Relaxed structures: Fm-3m HfC(100) on Fm-3m Cu(100)

5 cells of HfC(100) on 8 of Cu(100), with [031] along [001]; the film is strained by −2.5% and −2.5% in the plane and +1.0% along its normal. The learned potential PET-MAD placed the film on the substrate, for up to three pairs of terminations. DFT then relaxed up to 6 Å on each side of the interface, with the rest of the substrate held and the rest of the film rigid, and the same atoms of each slab alone.

The strained slab of Fm-3m HfC(100) alone (25 C and 25 Hf atoms), relaxed in r2SCAN+rVV10:
50
Lattice="5.0479 5.0479 0 -5.0479 5.0479 0 0 0 22.4" pbc="T T F"
C -0.989 1.975 6.546
C 3.049 3.994 6.546
C 0.021 5.004 6.547
C -3.008 6.013 6.546
C 1.03 8.032 6.546
Hf 1.03 2.985 6.595
Hf -1.998 3.994 6.595
Hf 2.04 6.013 6.595
Hf -0.989 7.023 6.595
Hf 0.021 10.052 6.595
Hf -0.989 1.975 8.875
C 1.03 2.985 8.856
C -1.998 3.994 8.856
Hf 3.05 3.994 8.875
Hf 0.021 5.004 8.874
Hf -3.008 6.013 8.875
C 2.04 6.013 8.856
C -0.989 7.023 8.856
Hf 1.03 8.032 8.875
C 0.021 10.052 8.856
C -0.989 1.975 11.2
Hf 1.03 2.985 11.2
Hf -1.998 3.994 11.2
C 3.05 3.994 11.2
C 0.021 5.004 11.2
C -3.008 6.013 11.2
Hf 2.04 6.013 11.2
Hf -0.989 7.023 11.2
C 1.031 8.033 11.2
Hf 0.021 10.052 11.2
Hf -0.988 1.976 13.494
Hf 3.05 3.995 13.494
Hf 0.021 5.005 13.494
Hf -3.007 6.015 13.494
Hf 1.031 8.034 13.494
C 1.028 2.984 13.555
C -2.001 3.993 13.555
C 2.038 6.012 13.555
C -0.991 7.022 13.555
C 0.019 10.051 13.555
Hf 1.029 2.985 15.776
Hf -2 3.994 15.776
Hf 2.039 6.013 15.776
Hf -0.99 7.023 15.776
Hf 0.02 10.052 15.776
C -0.99 1.974 15.868
C 3.049 3.993 15.868
C 0.02 5.003 15.868
C -3.009 6.012 15.868
C 1.03 8.031 15.868
